Relaxed structures from a DFT study of interstitial H in amorphous In-Zn oxide (In:Zn = 2:1)

They can include metastable forms and reference structures, such as a clean host or a free molecule. Learned potentials proposed many of the starting structures, and made any amorphous part.

A periodic cell (HIn48O96Zn24, charge -1), relaxed in r2SCAN:
169
Lattice="13.0111 0 0 0 13.0111 0 0 0 13.0111" pbc="T T T"
O 4.934 6.24 0.121
In 12.117 8.145 0.124
O 8.192 6.515 0.228
Zn 1.641 6.381 0.343
In 1.92 9.651 0.263
O 7.857 2.77 0.447
O 5.62 8.98 0.359
O 4.148 3.58 0.506
In 11.915 4.047 0.637
O 11.037 1.994 0.804
In 2.062 12.828 0.818
In 2.074 3.112 0.933
O 12.726 6.054 0.939
Zn 5.971 3.007 1.142
O 2.725 7.939 1.148
O 6.737 11.38 1.051
O 10.702 11.175 1.246
O 0.092 12.597 1.333
Zn 6.641 0.233 1.391
O 9.935 4.542 1.432
In 6.454 7.175 1.363
Zn 5.041 10.474 1.445
O 3.15 11.137 1.377
O 0.338 9.419 1.597
In 9.292 9.559 1.561
O 10.77 8.086 1.696
O 2.209 5.097 1.846
O 6.379 4.893 1.857
In 9.279 2.494 1.978
In 9.524 6.479 1.972
O 2.457 1.419 2.089
In 4.246 5.339 2.095
O 0.228 3.278 2.234
O 8.313 0.636 2.485
In 12.34 1.338 2.474
Zn 9.616 12.293 2.475
O 8.039 7.935 2.599
O 5.872 1.601 2.673
Zn 1.578 8.296 2.746
In 12.385 10.959 2.701
Zn 0.415 5.344 2.751
O 5.001 7.141 2.914
O 8.992 10.617 3.335
In 3.968 1.863 3.425
O 5.097 10.371 3.377
Zn 3 11.216 3.37
O 11.269 12.624 3.45
O 10.659 2.283 3.634
O 8.19 3.41 3.73
Zn 6.58 4.597 3.722
O 4.574 3.966 3.859
O 0.77 6.974 3.873
In 7.079 10.506 3.894
O 1.038 11.716 3.916
O 9.855 6.203 4.046
O 2.569 9.381 4.004
In 7.344 1.474 4.324
O 12.114 9.374 4.308
O 3.691 12.903 4.258
O 12.184 4.887 4.367
In 4.573 8.562 4.383
In 10.162 4.112 4.549
O 12.945 1.423 4.622
Zn 8.2 7.395 4.619
In 11.703 7.189 4.658
O 2.506 2.372 4.868
In 0.599 3.418 5.029
O 6.892 8.794 5.145
O 6.735 12.252 5.069
In 10.868 0.683 5.159
O 6.975 5.853 5.164
In 1.689 0.415 5.257
In 1.014 10.205 5.375
Zn 10.748 9.888 5.644
O 8.858 1.058 5.738
In 1.855 6.791 5.719
O 3.929 7.207 5.831
In 4.661 11.956 5.849
O 6.27 2.521 5.86
In 3.87 3.767 5.904
O 9.932 8.077 5.937
O 1.98 4.782 5.983
O 4.635 9.934 6.228
O 10.083 11.551 6.237
O 2.448 11.662 6.282
O 9.469 3.782 6.483
In 7.418 4.26 6.504
O 12.721 6.942 6.556
O 1.657 8.681 6.623
Zn 5.694 6.595 6.653
In 8.184 12.256 6.658
O 12.634 3.477 6.897
O 12.434 10.32 6.877
Zn 6.395 9.366 6.953
O 11.182 0.791 7.21
O 1.281 0.911 7.313
O 5.107 4.833 7.254
O 3.911 2.336 7.436
Zn 12.979 8.606 7.649
In 3.473 8.713 7.64
O 5.362 12.788 7.607
In 9.389 7.088 7.692
In 12.615 5.278 7.768
O 7.608 6.041 7.799
In 5.843 1.84 7.901
In 9.429 2.121 7.897
O 7.381 10.68 7.907
In 11.396 11.778 8.045
O 5.446 8.063 8.058
In 12.639 1.885 8.213
In 2.075 12.161 8.249
O 8.197 0.388 8.431
O 7.474 3.171 8.423
O 10.742 5.758 8.445
O 2.645 6.804 8.516
Zn 3.907 5.301 8.745
Zn 2.736 2.091 8.85
O 2.623 10.215 8.978
O 0.21 12.022 9.216
O 10.935 2.617 9.347
In 6.384 12.131 9.306
O 9.37 8.191 9.43
Zn 8.459 9.912 9.379
O 10.354 10.638 9.43
H 10.789 0.081 9.526
O 13.008 8.573 9.541
In 7.12 4.948 9.559
O 0.957 2.331 9.747
O 2.866 0.312 9.796
O 0.13 5.499 9.829
O 5.838 1.133 10.006
O 3.406 3.781 10.014
Zn 5.422 7.84 10.011
O 5.318 5.895 10.07
Zn 9.366 12.573 10.086
In 1.7 7.275 10.31
Zn 11.073 9.016 10.298
In 10.964 5.544 10.468
In 0.52 10.411 10.456
Zn 3.611 10.352 10.639
O 7.864 11.461 10.611
O 8.751 5.615 10.714
O 6.949 8.76 10.672
In 1.424 4.098 10.759
Zn 1.088 0.702 10.929
O 3.663 8.408 10.896
O 5.116 11.465 11.006
O 9.065 1.085 11.315
In 4.294 0.458 11.37
In 10.964 1.903 11.427
O 6.642 3.876 11.374
In 8.634 7.668 11.447
In 7.19 1.825 11.526
O 10.868 7.376 11.564
O 12.336 0.36 11.651
In 4.539 4.726 11.709
O 2.453 5.725 11.682
O 2.033 11.069 11.783
O 10.682 4.02 11.864
O 12.039 10.096 11.908
O 0.966 8.078 12.111
In 6.859 10.358 12.15
O 2.513 1.108 12.311
O 0.6 3.404 12.503
In 8.513 4.546 12.579
Zn 4.123 7.888 12.691
O 8.684 9.395 12.653
O 5.736 1.041 12.829
Zn 11.808 11.892 12.786

A periodic cell (HIn48O96Zn24, charge -1), relaxed in HSE06:
169
Lattice="13.0111 0 0 0 13.0111 0 0 0 13.0111" pbc="T T T"
O 4.884 6.278 0.137
In 12.045 8.089 0.124
In 1.617 9.713 0.149
O 8.171 6.519 0.206
Zn 1.614 6.426 0.341
O 7.823 2.794 0.448
O 5.634 8.985 0.392
O 4.107 3.623 0.499
In 11.9 4.051 0.634
O 11.025 1.991 0.806
O 6.665 11.436 0.927
In 2.065 12.901 0.931
In 2.05 3.207 0.962
O 12.665 6.031 0.983
Zn 5.926 3.019 1.141
O 2.635 8.087 1.066
In 6.431 7.189 1.345
O 3.071 11.151 1.316
Zn 6.636 0.258 1.371
O 9.908 4.549 1.403
Zn 4.994 10.516 1.389
O 10.668 11.224 1.352
O 0.089 12.688 1.415
In 9.276 9.589 1.547
O 10.704 8.089 1.65
O 0.3 9.422 1.718
O 6.347 4.903 1.86
O 2.202 5.167 1.861
In 9.263 2.514 1.957
In 9.499 6.477 1.952
O 2.481 1.528 2.095
In 4.241 5.353 2.099
O 0.205 3.312 2.217
O 8.311 0.668 2.466
In 12.331 1.391 2.496
O 8.026 7.901 2.582
Zn 9.593 12.31 2.599
O 5.87 1.614 2.682
Zn 1.595 8.323 2.733
Zn 0.389 5.364 2.775
In 12.362 10.971 2.762
O 4.975 7.153 2.9
O 5.11 10.357 3.319
O 8.914 10.607 3.312
Zn 2.995 11.213 3.324
In 3.982 1.875 3.452
O 11.266 12.641 3.541
O 10.671 2.338 3.609
O 8.209 3.418 3.714
Zn 6.576 4.581 3.718
O 4.575 3.957 3.888
O 0.79 6.986 3.896
O 1.033 11.736 3.927
O 9.908 6.21 4.011
O 2.584 9.405 4
In 7.043 10.475 3.952
O 3.697 12.901 4.229
In 7.368 1.481 4.301
In 4.558 8.577 4.346
O 12.098 9.366 4.345
O 12.209 4.877 4.435
In 10.162 4.148 4.531
O 12.973 1.481 4.625
Zn 8.213 7.37 4.581
In 11.74 7.189 4.699
O 2.53 2.361 4.91
In 0.635 3.437 5.116
O 6.73 12.242 5.066
In 10.926 0.821 5.158
O 7.015 5.821 5.163
O 6.963 8.77 5.174
In 1.699 0.416 5.257
In 1.052 10.217 5.363
O 8.904 0.981 5.642
In 1.884 6.781 5.721
Zn 10.776 9.85 5.705
O 3.946 7.222 5.8
In 4.646 11.949 5.834
O 6.345 2.482 5.88
In 3.899 3.722 5.947
O 2.029 4.78 6.009
O 9.984 8.015 5.955
O 4.73 9.928 6.138
O 2.469 11.682 6.255
O 9.471 3.765 6.461
In 7.404 4.24 6.521
O 9.995 11.381 6.467
Zn 5.705 6.593 6.613
O 12.785 6.946 6.584
O 1.722 8.689 6.581
In 8.156 12.274 6.649
O 12.51 10.345 6.865
O 12.667 3.483 6.972
Zn 6.462 9.378 6.974
O 11.198 0.796 7.202
O 5.11 4.847 7.234
O 1.317 0.904 7.299
O 4.026 2.308 7.482
Zn 0.089 8.646 7.647
In 3.554 8.713 7.565
O 5.429 12.721 7.578
In 9.33 7.063 7.657
In 12.623 5.301 7.788
O 7.607 6 7.801
In 5.956 1.747 7.925
In 9.469 2.171 7.887
O 5.497 8.051 8.031
O 7.466 10.682 7.951
In 11.405 11.759 8.022
In 12.691 1.843 8.231
In 2.119 12.143 8.247
O 8.128 0.542 8.32
O 7.485 3.202 8.449
O 10.774 5.879 8.472
O 2.653 6.83 8.521
Zn 3.897 5.311 8.731
O 3.026 10.332 8.762
Zn 2.815 2.087 8.892
O 0.227 12.111 9.16
In 6.263 11.95 9.307
O 10.956 2.545 9.364
O 9.292 8.228 9.356
Zn 8.798 10.092 9.37
O 0.14 8.602 9.545
O 10.889 10.371 9.535
H 10.607 12.851 9.451
In 7.085 4.955 9.568
O 2.923 0.3 9.774
O 0.983 2.285 9.772
O 0.073 5.42 9.838
O 5.875 1.01 10.019
O 3.381 3.8 10.006
Zn 5.383 7.843 9.998
Zn 11.184 8.486 9.958
Zn 9.11 12.854 10.001
O 5.296 5.892 10.063
In 1.768 7.319 10.344
In 10.932 5.414 10.455
In 13.007 10.572 10.487
O 7.902 11.435 10.535
Zn 3.471 10.335 10.614
O 8.738 5.597 10.704
In 1.409 4.082 10.752
O 6.894 8.678 10.768
Zn 1.099 0.633 10.924
O 3.63 8.396 10.908
O 5.093 11.386 11.02
O 8.998 1.232 11.301
In 4.296 0.377 11.38
O 6.593 3.908 11.386
In 8.616 7.677 11.426
In 7.096 1.877 11.536
In 10.955 1.878 11.465
O 10.848 7.301 11.5
O 12.277 0.295 11.618
O 1.857 10.969 11.563
In 4.489 4.785 11.715
O 2.43 5.707 11.68
O 10.66 3.969 11.875
O 0.852 7.93 12.134
In 6.858 10.317 12.128
O 2.507 0.973 12.303
O 12.259 10.149 12.321
O 0.6 3.406 12.51
In 8.466 4.558 12.578
O 8.703 9.407 12.639
Zn 4.085 7.971 12.748
O 5.676 1.089 12.834
Zn 11.799 11.98 12.957

A periodic cell (HIn48O96Zn24, charge -1), relaxed in r2SCAN:
169
Lattice="13.0111 0 0 0 13.0111 0 0 0 13.0111" pbc="T T T"
O 4.957 6.251 0.095
In 12.115 8.152 0.14
O 8.193 6.511 0.231
In 1.925 9.655 0.245
Zn 1.639 6.372 0.337
O 5.595 9.026 0.348
O 7.881 2.752 0.468
O 4.104 3.622 0.514
In 11.899 4.074 0.651
O 11.036 2.006 0.8
In 2.066 12.833 0.812
In 2.043 3.117 0.922
O 12.72 6.075 0.945
Zn 5.924 2.919 1.12
O 2.726 7.94 1.12
Zn 6.867 0.155 1.279
O 10.687 11.17 1.282
O 0.077 12.608 1.31
O 9.932 4.539 1.444
In 6.454 7.155 1.36
O 3.145 11.134 1.364
Zn 5.012 10.441 1.52
O 0.337 9.418 1.576
In 9.262 9.571 1.603
O 6.868 11.18 1.563
O 10.75 8.103 1.696
O 6.373 4.859 1.833
O 2.193 5.112 1.859
In 9.282 2.493 2.009
In 9.529 6.477 1.974
O 2.464 1.425 2.074
In 4.245 5.321 2.083
O 0.222 3.273 2.218
In 12.343 1.341 2.484
O 8.391 0.624 2.6
O 8.035 7.931 2.592
Zn 9.65 12.256 2.562
O 5.925 1.543 2.659
Zn 1.586 8.276 2.722
In 12.417 10.964 2.694
Zn 0.408 5.346 2.768
O 4.988 7.147 2.89
In 4.01 1.843 3.39
Zn 3.003 11.194 3.38
O 4.966 10.411 3.465
O 9.114 10.514 3.521
O 11.311 12.617 3.496
O 10.684 2.286 3.648
Zn 6.596 4.588 3.703
In 7.043 10.605 3.729
O 8.214 3.421 3.763
O 4.598 3.954 3.843
O 0.744 6.993 3.873
O 1.068 11.706 3.895
O 9.893 6.203 4.038
O 2.537 9.334 4.015
In 7.345 1.466 4.344
O 12.045 9.403 4.302
O 3.699 12.921 4.262
O 12.221 4.868 4.379
In 4.588 8.555 4.403
O 12.957 1.42 4.647
In 10.197 4.124 4.559
Zn 8.166 7.43 4.623
In 11.692 7.237 4.66
O 2.531 2.38 4.838
In 0.631 3.412 5.046
O 6.84 8.872 5.049
O 6.761 12.262 5.041
Zn 10.325 9.94 5.138
In 1.726 0.418 5.234
In 10.877 0.71 5.186
O 6.98 5.861 5.16
In 1.03 10.188 5.367
In 1.865 6.78 5.694
O 8.874 1.07 5.789
O 3.948 7.187 5.832
In 4.686 11.947 5.828
O 6.283 2.547 5.865
In 3.902 3.757 5.889
O 9.794 8.107 5.882
O 2.007 4.78 5.987
O 10.058 11.488 6.203
O 4.61 9.942 6.287
O 2.472 11.666 6.267
O 9.52 3.779 6.501
In 7.47 4.27 6.489
O 12.678 6.942 6.553
O 1.674 8.638 6.622
Zn 5.7 6.576 6.674
In 8.172 12.246 6.668
O 12.637 3.461 6.903
Zn 6.395 9.365 6.898
O 12.637 10.355 6.925
O 11.194 0.697 7.271
O 1.318 0.925 7.293
O 5.118 4.817 7.271
O 3.914 2.333 7.434
Zn 12.988 8.589 7.64
O 5.481 12.816 7.552
In 9.376 7.166 7.702
In 3.474 8.698 7.66
In 12.55 5.268 7.755
O 7.634 6.049 7.816
In 5.842 1.874 7.921
In 9.428 2.104 7.929
O 7.359 10.667 7.904
In 11.428 11.676 7.886
O 5.466 8.06 8.053
In 12.669 1.847 8.201
In 2.029 12.142 8.22
O 7.5 3.163 8.396
O 8.318 0.316 8.47
O 10.708 5.815 8.465
O 2.662 6.804 8.545
Zn 2.725 2.066 8.831
Zn 3.913 5.284 8.757
O 2.564 10.211 9.007
O 0.162 12.101 9.22
O 10.988 2.532 9.333
In 6.347 12.129 9.318
O 9.481 8.363 9.413
Zn 8.41 9.953 9.393
O 12.945 8.618 9.538
O 10.313 11.01 9.492
In 7.143 4.91 9.569
O 0.968 2.322 9.748
O 2.881 0.28 9.759
O 0.116 5.506 9.815
O 5.877 1.112 10.028
O 3.416 3.764 10.028
Zn 5.434 7.815 10.003
O 5.342 5.867 10.075
Zn 9.327 12.564 10.14
In 1.684 7.285 10.31
Zn 11.058 9.15 10.355
In 0.528 10.448 10.421
In 10.972 5.611 10.489
Zn 3.6 10.38 10.646
O 7.793 11.411 10.626
In 1.426 4.1 10.747
O 8.748 5.665 10.707
O 6.965 8.724 10.684
Zn 1.028 0.668 10.898
O 3.672 8.426 10.878
O 9.148 1.195 11.063
O 5.096 11.486 11.073
In 4.248 0.525 11.362
O 6.69 3.796 11.373
In 11.007 1.976 11.463
In 8.647 7.689 11.469
O 12.238 0.322 11.577
O 10.844 7.416 11.591
In 7.227 1.643 11.678
In 4.57 4.698 11.71
O 2.446 5.734 11.672
O 2.004 11.092 11.783
O 10.672 4.066 11.859
O 12.007 10.126 11.872
O 0.948 8.096 12.096
In 6.839 10.343 12.179
O 2.412 1.115 12.279
O 0.561 3.429 12.486
In 8.471 4.535 12.567
Zn 4.123 7.883 12.664
O 8.666 9.427 12.682
Zn 11.758 11.906 12.793
O 5.538 1.155 12.897
H 7.755 12.96 12.853

A periodic cell (HIn48O96Zn24, charge -1), relaxed in HSE06:
169
Lattice="13.0111 0 0 0 13.0111 0 0 0 13.0111" pbc="T T T"
O 4.965 6.262 0.101
In 12.109 8.159 0.122
O 8.184 6.505 0.226
Zn 1.631 6.38 0.348
O 5.601 9.055 0.35
In 1.895 9.675 0.25
O 7.882 2.76 0.47
O 4.104 3.649 0.506
In 11.915 4.061 0.612
O 11.031 2.012 0.794
In 2.061 3.16 0.945
O 12.712 6.062 0.944
In 2.079 12.875 0.891
Zn 5.914 2.915 1.123
O 2.702 7.973 1.116
Zn 6.881 0.153 1.292
O 10.687 11.173 1.3
O 0.088 12.638 1.341
O 9.934 4.548 1.384
In 6.461 7.147 1.364
O 3.125 11.153 1.363
Zn 5.019 10.47 1.523
O 10.723 8.11 1.629
O 0.315 9.443 1.573
In 9.249 9.578 1.597
O 6.864 11.203 1.644
O 6.356 4.865 1.853
O 2.208 5.129 1.882
In 9.29 2.508 1.996
In 9.548 6.474 1.954
O 2.507 1.484 2.088
In 4.255 5.329 2.092
O 0.214 3.273 2.177
In 12.333 1.366 2.479
O 8.406 0.65 2.604
O 8.052 7.892 2.587
Zn 9.639 12.249 2.589
O 5.925 1.565 2.69
Zn 1.547 8.29 2.721
In 12.408 10.979 2.709
Zn 0.39 5.324 2.772
O 4.986 7.161 2.874
In 4.023 1.852 3.436
Zn 2.995 11.185 3.391
O 4.94 10.412 3.468
O 9.09 10.498 3.513
O 11.308 12.631 3.504
O 10.693 2.303 3.637
O 8.24 3.432 3.748
Zn 6.6 4.575 3.717
In 7.019 10.626 3.745
O 4.592 3.956 3.87
O 0.72 6.986 3.872
O 1.056 11.7 3.913
O 9.967 6.188 3.998
O 2.512 9.328 4.018
In 7.374 1.489 4.341
O 12.02 9.387 4.285
O 3.689 12.927 4.286
O 12.254 4.815 4.408
In 4.572 8.564 4.381
O 12.975 1.433 4.641
In 10.214 4.128 4.557
Zn 8.153 7.438 4.613
In 11.698 7.242 4.676
O 2.538 2.377 4.878
O 6.818 8.883 5.03
In 0.647 3.402 5.112
Zn 10.305 9.912 5.131
O 6.751 12.261 5.064
In 10.901 0.747 5.166
O 7.002 5.854 5.173
In 1.723 0.42 5.252
In 1.036 10.193 5.381
In 1.86 6.785 5.664
O 8.901 1.046 5.764
O 3.932 7.199 5.795
In 4.676 11.954 5.842
O 6.333 2.543 5.879
In 3.893 3.773 5.906
O 9.766 8.058 5.884
O 2.017 4.799 5.989
O 10.023 11.424 6.233
O 4.589 9.954 6.271
O 2.45 11.678 6.279
O 9.518 3.756 6.482
In 7.476 4.276 6.511
Zn 5.678 6.579 6.639
O 12.673 6.93 6.559
O 1.673 8.622 6.608
In 8.18 12.24 6.653
Zn 6.371 9.381 6.879
O 12.613 10.322 6.893
O 12.681 3.461 6.968
O 11.23 0.666 7.225
O 1.336 0.935 7.311
O 5.112 4.837 7.254
O 3.942 2.38 7.466
Zn 13.006 8.585 7.646
In 3.469 8.702 7.641
O 5.439 12.826 7.566
In 9.38 7.141 7.712
In 12.556 5.276 7.773
O 7.66 6.019 7.842
In 5.854 1.868 7.92
In 9.423 2.086 7.894
O 7.336 10.68 7.887
In 11.425 11.653 7.853
O 5.455 8.057 8.022
In 12.67 1.815 8.216
In 2.038 12.148 8.237
O 8.314 0.322 8.437
O 7.502 3.157 8.399
O 10.716 5.806 8.478
O 2.68 6.83 8.575
Zn 2.722 2.065 8.833
Zn 3.923 5.288 8.762
O 2.607 10.219 8.964
O 0.152 12.07 9.174
O 10.961 2.431 9.311
Zn 8.44 9.966 9.335
In 6.334 12.126 9.303
O 9.479 8.359 9.397
O 12.963 8.639 9.544
O 10.314 11.016 9.465
In 7.164 4.893 9.587
O 2.88 0.289 9.77
O 0.959 2.334 9.757
O 0.111 5.506 9.818
O 5.887 1.094 10.032
O 3.405 3.79 10.045
Zn 5.425 7.791 9.973
O 5.365 5.844 10.076
Zn 9.297 12.56 10.117
In 1.72 7.312 10.335
Zn 11.06 9.141 10.338
In 0.492 10.472 10.424
In 10.979 5.619 10.496
Zn 3.584 10.366 10.634
O 7.776 11.382 10.588
In 1.429 4.121 10.742
O 8.763 5.653 10.725
O 6.967 8.673 10.675
O 3.687 8.419 10.892
Zn 1.045 0.723 10.951
O 5.095 11.471 11.048
O 9.13 1.168 11.086
In 4.261 0.499 11.364
In 10.981 1.95 11.445
O 6.704 3.792 11.379
In 8.647 7.682 11.473
O 12.246 0.33 11.586
O 10.837 7.42 11.578
In 7.218 1.637 11.692
In 4.567 4.719 11.714
O 2.442 5.752 11.679
O 1.993 11.039 11.748
O 10.717 4.04 11.818
O 11.991 10.134 11.866
O 0.933 8.099 12.103
In 6.816 10.292 12.106
O 2.447 1.053 12.307
O 0.617 3.441 12.489
In 8.466 4.535 12.571
Zn 4.125 7.898 12.694
O 8.625 9.418 12.692
Zn 11.76 11.912 12.812
H 7.73 12.936 12.833
O 5.529 1.164 12.892

A periodic cell (HIn48O96Zn24, charge -1), relaxed in r2SCAN:
169
Lattice="13.0111 0 0 0 13.0111 0 0 0 13.0111" pbc="T T T"
In 1.734 9.672 0.078
O 4.877 6.238 0.16
O 8.25 6.556 0.241
Zn 11.387 12.766 0.312
O 7.875 2.765 0.408
Zn 1.726 6.172 0.383
In 12.168 7.814 0.437
O 5.61 8.944 0.396
O 4.211 3.56 0.526
In 11.952 3.962 0.595
O 10.988 1.768 0.705
In 2.03 12.731 0.678
In 2.133 2.986 0.824
O 12.819 5.91 1.007
O 2.528 7.917 0.961
O 6.727 11.318 1.119
Zn 6.024 3.007 1.163
Zn 6.644 0.189 1.355
O 9.993 4.457 1.424
In 6.445 7.157 1.354
Zn 4.973 10.457 1.426
O 3.097 11.052 1.364
O 10.703 11.085 1.438
O 0.058 12.685 1.387
O 0.274 9.377 1.578
In 9.314 9.46 1.65
In 9.286 2.424 1.943
O 6.457 4.914 1.857
O 2.252 4.958 1.882
O 10.749 7.941 1.906
O 2.425 1.311 2.052
O 0.236 3.203 2.111
In 4.285 5.264 2.126
In 9.426 6.345 2.051
O 8.328 0.562 2.455
In 12.496 1.339 2.628
O 5.877 1.568 2.638
O 8.024 7.896 2.64
Zn 1.631 8.263 2.673
In 12.416 10.946 2.721
Zn 9.605 12.212 2.669
Zn 0.489 5.18 2.838
O 4.934 7.131 2.869
Zn 3.02 11.189 3.324
In 3.949 1.806 3.369
O 5.076 10.318 3.354
O 9.033 10.47 3.527
O 11.301 12.619 3.531
O 10.724 2.279 3.553
O 8.243 3.362 3.678
Zn 6.646 4.554 3.724
O 4.652 3.892 3.836
O 0.781 6.944 3.813
O 2.578 9.337 3.948
In 7.028 10.495 3.9
O 1.058 11.695 3.883
O 9.926 6.116 4.079
O 3.711 12.854 4.229
In 7.301 1.467 4.29
O 12.295 4.748 4.405
In 4.586 8.525 4.388
O 12.07 9.403 4.383
In 10.231 4.065 4.549
In 11.733 7.193 4.632
O 12.992 1.431 4.722
Zn 8.21 7.369 4.697
O 2.594 2.305 4.908
In 10.84 0.795 5.137
O 7.011 5.826 5.145
Zn 10.276 9.867 5.115
O 6.69 12.228 5.052
In 1.752 0.35 5.247
In 0.715 3.38 5.242
O 6.88 8.778 5.151
In 1.072 10.156 5.321
O 8.828 0.964 5.584
In 1.885 6.723 5.674
O 3.979 7.168 5.834
O 6.32 2.558 5.874
In 4.043 3.695 5.919
O 9.833 8.072 5.872
In 4.614 11.917 5.876
O 2.16 4.743 5.95
O 9.986 11.425 6.147
O 4.653 9.895 6.207
O 2.46 11.61 6.277
O 9.494 3.698 6.458
O 12.729 6.895 6.485
O 1.702 8.601 6.533
In 7.469 4.315 6.55
Zn 5.738 6.63 6.703
In 8.128 12.294 6.663
Zn 6.417 9.377 6.964
O 12.746 3.467 7.06
O 12.896 10.507 7.085
O 11.088 0.833 7.184
O 1.354 0.83 7.282
O 5.214 4.852 7.274
O 4.061 2.372 7.536
Zn 0.078 8.627 7.629
In 3.497 8.653 7.615
O 5.401 12.771 7.569
In 11.373 11.77 7.669
In 12.566 5.332 7.828
O 7.67 6.172 7.779
In 9.439 7.275 7.786
In 6.007 1.799 7.938
O 7.392 10.707 7.921
In 9.434 2.211 8.012
O 5.481 8.108 8.108
In 1.676 11.851 8.233
O 8.066 0.58 8.316
In 12.695 1.733 8.253
O 7.521 3.304 8.479
O 10.658 5.774 8.457
O 2.728 6.765 8.533
Zn 2.716 1.707 8.6
Zn 3.975 5.262 8.766
O 2.626 10.115 8.883
O 12.847 12.475 9.108
O 11.042 2.53 9.332
O 12.968 7.933 9.326
O 10.147 11.5 9.289
In 6.139 11.968 9.309
Zn 8.629 10.138 9.376
O 9.552 8.488 9.454
In 7.157 5.112 9.563
O 2.787 0.041 9.743
O 1.125 2.256 9.677
O 0.042 5.259 9.865
O 5.792 1.068 10.003
O 3.541 3.825 10.113
O 5.345 5.993 10.097
Zn 5.373 7.936 10.07
Zn 9.032 12.809 10.202
In 1.754 7.355 10.3
In 11.024 5.618 10.488
Zn 3.248 10.514 10.644
O 7.677 11.461 10.607
In 1.52 4.037 10.672
O 8.812 5.745 10.714
Zn 11.995 8.846 10.675
O 6.961 8.697 10.79
In 11.846 11.405 10.755
Zn 1.156 0.661 10.877
O 8.971 1.565 10.884
O 3.552 8.523 10.978
O 4.962 11.393 11.034
In 4.239 0.427 11.332
In 10.95 1.996 11.362
O 6.681 3.99 11.384
In 8.785 7.812 11.432
In 7.066 1.92 11.496
O 12.339 0.406 11.575
O 2.383 5.789 11.644
In 4.58 4.768 11.715
O 10.948 7.387 11.713
O 10.681 4.055 11.87
O 1.882 11.35 11.928
O 0.592 8.286 11.951
O 10.075 12.119 11.996
In 6.803 10.313 12.182
O 2.529 1.195 12.293
H 9.635 11.306 12.308
O 0.634 3.4 12.436
In 8.531 4.584 12.543
Zn 4.087 7.906 12.718
O 8.766 9.534 12.7
O 5.732 0.983 12.802
